Relaxed surfaces of YScNi2O7 (Imma)

Miller indices refer to the conventional cell with roughly a = 6.8 Å, b = 6.8 Å, c = 9.7 Å. A slab's termination, or an adsorbate's site, needn't be the most stable one. Unless it was free, the lattice is the bulk crystal's, which may come from another functional.

A (011) slab (8 Ni, 28 O, 4 Sc and 4 Y atoms), relaxed in r2SCAN+U with the first 14 atoms held:
44
Lattice="6.7904 0 0 -3.3952 5.9057 0 0 0 26.4374" pbc="T T F"
O 3.395 2.075 11.552
O 0 1.622 11.872
O -2.018 5.055 11.863
O 2.018 5.055 11.863
O -1.378 3.138 13.219
O 1.378 3.138 13.219
O 0 5.564 13.261
Ni 0 1.973 13.713
Y 3.395 1.973 13.713
Ni -1.698 4.926 13.713
Ni 1.698 4.926 13.713
O 1.378 0.808 14.207
O 5.413 0.808 14.207
O 3.395 4.287 14.164
O -0.016 1.506 7.61
O -2.057 5.138 7.701
Y -0.152 3.786 8.004
Ni 1.689 0.994 8.122
O 1.994 2.92 8.07
Ni 3.426 4.023 8.237
Ni 5.198 0.955 8.263
O 3.523 0.216 8.383
O 4.728 2.741 8.458
O 1.403 0.942 10.001
O 5.405 0.86 10.049
O 3.299 4.278 10.003
O -0.009 3.801 10.153
Y 3.378 0.002 10.843
Ni 0.009 0.014 10.944
Sc -1.669 2.971 11.042
Sc 1.636 2.978 11.09
O 0.054 2.32 15.542
O -1.422 4.753 15.502
O 1.404 4.766 15.566
O 3.341 1.94 15.881
Sc 1.797 0.738 16.403
Sc 5.213 1.089 16.484
Ni -0.057 3.968 16.461
Y 3.475 4.006 16.573
O 0.044 0.163 17.201
O -1.45 3.028 17.344
O -0.059 5.627 17.345
O 1.278 3.216 17.578
O 1.128 3.354 18.836

A (010) slab (12 Ni, 42 O, 6 Sc and 6 Y atoms), relaxed in r2SCAN+U:
66
Lattice="6.7904 0 0 0 9.6426 0 0 0 25.5318" pbc="T T F"
Y 0 0.281 7.653
O 1.783 1.264 7.839
O 5.007 1.264 7.839
Ni 3.395 0.654 8.094
O 0.654 3.594 8.069
O 6.136 3.594 8.069
O 3.395 3.145 9.149
O 0 8.368 9.063
O 3.395 8.912 9.23
O 3.395 6.224 9.297
Ni 1.625 2.413 9.353
Ni 5.165 2.413 9.353
O 0 1.576 9.486
O 0 5.82 9.462
Sc 1.652 7.09 9.669
Sc 5.138 7.09 9.669
O 2.045 1.203 10.79
O 4.746 1.203 10.79
O 1.372 3.553 10.788
O 5.418 3.553 10.788
Y 3.395 4.652 10.864
Ni 3.395 9.613 11.033
Ni 0 4.81 11.083
Y 0 9.596 11.055
O 1.996 8.367 11.318
O 4.795 8.367 11.318
O 1.431 5.958 11.408
O 5.359 5.958 11.408
O 3.395 0.731 12.766
O 0 1.255 12.766
Sc 1.706 2.391 12.766
Sc 5.084 2.391 12.766
O 3.395 3.492 12.766
O 0 3.953 12.766
O 3.395 6.415 12.766
Ni 1.721 7.185 12.766
Ni 5.07 7.185 12.766
O 0 7.945 12.766
O 1.431 5.958 14.123
O 5.359 5.958 14.123
O 1.996 8.367 14.214
O 4.795 8.367 14.214
Ni 0 4.81 14.449
Y 0 9.596 14.477
Ni 3.395 9.613 14.499
O 2.045 1.203 14.742
O 4.746 1.203 14.742
O 1.372 3.553 14.744
O 5.418 3.553 14.744
Y 3.395 4.652 14.668
Sc 1.652 7.09 15.862
Sc 5.138 7.09 15.862
O 0 1.576 16.046
O 0 5.82 16.07
Ni 1.625 2.413 16.179
Ni 5.165 2.413 16.179
O 3.395 6.224 16.235
O 3.395 8.912 16.301
O 3.395 3.145 16.383
O 0 8.368 16.469
Ni 3.395 0.654 17.438
O 0.654 3.594 17.463
O 6.136 3.594 17.463
O 1.783 1.264 17.693
O 5.007 1.264 17.693
Y 0 0.281 17.879

A (011) slab (8 Ni, 28 O, 4 Sc and 4 Y atoms), relaxed in r2SCAN+U with the first 19 atoms held:
44
Lattice="6.7904 0 0 -3.3952 5.9057 0 0 0 25.0912" pbc="T T F"
O -1.378 3.138 10.884
O 1.378 3.138 10.884
O 0 5.564 10.927
Ni 0 1.973 11.378
Y 3.395 1.973 11.378
Ni -1.698 4.926 11.378
Ni 1.698 4.926 11.378
O 3.395 4.287 11.83
O 1.378 0.808 11.872
O 5.413 0.808 11.872
O 0 2.324 13.219
O -1.378 4.796 13.229
O 1.378 4.796 13.229
O 3.395 1.871 13.54
Sc 1.698 0.99 14.163
Sc 5.093 0.99 14.163
Ni 0 3.943 14.163
Y 3.395 3.943 14.163
O 0 0.109 14.786
O 1.42 0.918 7.76
O 5.37 0.918 7.76
O 3.395 4.253 7.805
O 0 3.784 7.874
Y 0 5.866 8.436
Ni 0 0.026 8.649
Sc -1.614 2.887 8.626
Sc 1.614 2.887 8.626
O 3.395 2.044 9.227
O 0 1.639 9.586
O -1.996 5.07 9.561
O 1.996 5.07 9.561
O -1.386 3.062 15.043
O 1.386 3.062 15.043
O 0 5.59 15.05
O 1.991 1.162 16.53
O 4.799 1.162 16.53
O 3.395 3.626 16.581
Ni 0 5.85 16.839
Ni -1.641 2.992 16.85
Ni 1.641 2.992 16.85
Y 0 0.049 17.012
O -1.358 4.738 17.342
O 1.358 4.738 17.342
O 0 2.376 17.389

A (112) slab (16 Ni, 56 O, 8 Sc and 8 Y atoms), relaxed in r2SCAN+U with the first 32 atoms held:
88
Lattice="6.8121 0 0 0.0308 9.6248 0 0 0 28.9379" pbc="T T F"
O 3.479 3.658 12.987
O 3.394 6.481 13.028
O 3.428 0.835 13.08
Y 1.682 2.455 13.076
Sc 5.089 2.455 13.076
O 6.749 4.075 13.072
Ni 1.698 7.268 13.076
Ni 5.104 7.268 13.076
O 6.813 8.054 13.124
O 6.698 1.252 13.165
O 1.375 6.106 14.506
O 5.397 6.069 14.48
O 2.002 8.475 14.476
O 4.832 8.512 14.462
Ni 3.375 0.055 14.779
Sc 6.781 0.055 14.779
Y 3.39 4.867 14.779
Ni 6.796 4.867 14.779
O 1.948 1.222 15.096
O 4.778 1.259 15.082
O 5.406 3.628 15.052
O 1.383 3.665 15.078
O 6.779 1.68 16.434
O 0.082 8.481 16.393
Ni 1.676 2.466 16.482
Ni 5.082 2.466 16.482
O 3.386 3.253 16.53
O 0.031 5.659 16.486
Sc 1.692 7.279 16.482
Y 5.098 7.279 16.482
O 3.352 8.898 16.478
O 3.301 6.076 16.571
O 5.375 6.012 7.614
O 5.03 8.965 7.699
O 1.466 6.152 7.868
Y 3.34 4.758 7.992
O 4.801 1.623 8.149
Ni 3.556 0.325 8.225
Sc 6.649 0.508 8.157
Ni 6.818 4.975 8.197
O 1.943 1.166 8.274
O 1.319 3.69 8.293
O 5.425 3.814 8.391
Y 5.106 7.403 9.321
O 0.215 8.598 9.425
O 3.248 8.818 9.599
O 6.757 1.775 9.735
Ni 1.664 2.479 9.663
Ni 5.075 2.577 9.705
O 3.369 3.29 9.719
O 3.394 6.041 9.715
O 6.769 5.765 9.781
Sc 1.662 7.124 9.757
O 4.753 1.251 11.042
O 1.965 1.245 11.072
O 1.405 3.715 11.057
O 5.372 3.68 11.148
Ni 3.359 0.026 11.365
Sc 3.503 4.918 11.397
Ni 6.788 4.872 11.425
Y 6.811 9.615 11.391
O 4.8 8.438 11.619
O 5.386 6.048 11.719
O 1.4 6.054 11.69
O 2.007 8.421 11.658
O 5.404 3.739 17.786
O 1.942 1.304 17.925
O 1.44 3.72 17.858
O 4.71 1.341 17.989
Ni 3.319 0.069 18.178
Ni 0.019 4.866 18.169
O 1.966 8.449 18.307
Y 6.73 0.074 18.364
Sc 3.336 4.97 18.351
O 1.43 6.045 18.535
O 5.377 5.983 18.477
O 4.787 8.543 18.491
Sc 5.257 2.779 19.587
Ni 5.161 7.254 19.729
Ni 1.819 7.419 19.736
Y 1.608 2.602 19.817
O 3.456 6.601 19.843
O 3.496 3.646 19.902
O 6.78 4.111 19.88
O 2.861 0.408 20.036
O 6.624 1.411 20.048
O 0.03 7.919 19.995
O 2.733 8.878 20.708

A (101) slab (8 Ni, 28 O, 4 Sc and 4 Y atoms), relaxed in r2SCAN+U with the first 18 atoms held:
44
Lattice="6.8121 0 0 3.3969 5.9047 0 0 0 25.0126" pbc="T T F"
Y 3.384 1.957 10.873
Sc 6.79 1.957 10.873
Ni 5.083 4.91 10.873
Y 8.489 4.91 10.873
O 8.4 2.889 11.64
O 5.13 3.278 11.811
O 6.482 5.719 11.811
O 3.692 5.764 11.811
O 3.65 1.8 13.234
O 6.48 1.778 13.202
O 8.485 5.218 13.234
Ni 5.077 2.936 13.649
Sc 8.483 2.936 13.649
Ni 6.775 5.889 13.649
Ni 10.181 5.889 13.649
O 1.669 0.654 14.063
O 3.673 4.095 14.096
O 6.503 4.073 14.063
O 5.095 3.303 7.666
O 3.696 5.722 7.666
O 6.47 5.712 7.706
Sc 5.189 1.031 8.063
Ni 1.692 0.91 8.159
Ni 3.441 3.96 8.152
Ni 6.737 3.965 8.159
O 3.138 2.107 8.395
O 7.078 2.124 8.387
O 8.495 4.621 8.395
O 1.614 0.663 9.959
O 5.187 1.03 10.012
O 6.484 4.021 9.959
O 3.668 4.091 9.958
O 6.482 0.121 15.445
O 5.045 2.606 15.445
O 3.666 0.15 15.459
O 1.722 2.966 15.625
Sc 3.398 3.935 16.348
Ni 5.09 0.974 16.375
Y 1.652 0.942 16.515
Y 6.745 3.914 16.515
O 3.659 1.871 17.249
O 4.935 4.824 17.199
O 8.551 5.191 17.249
O 6.514 1.797 17.299
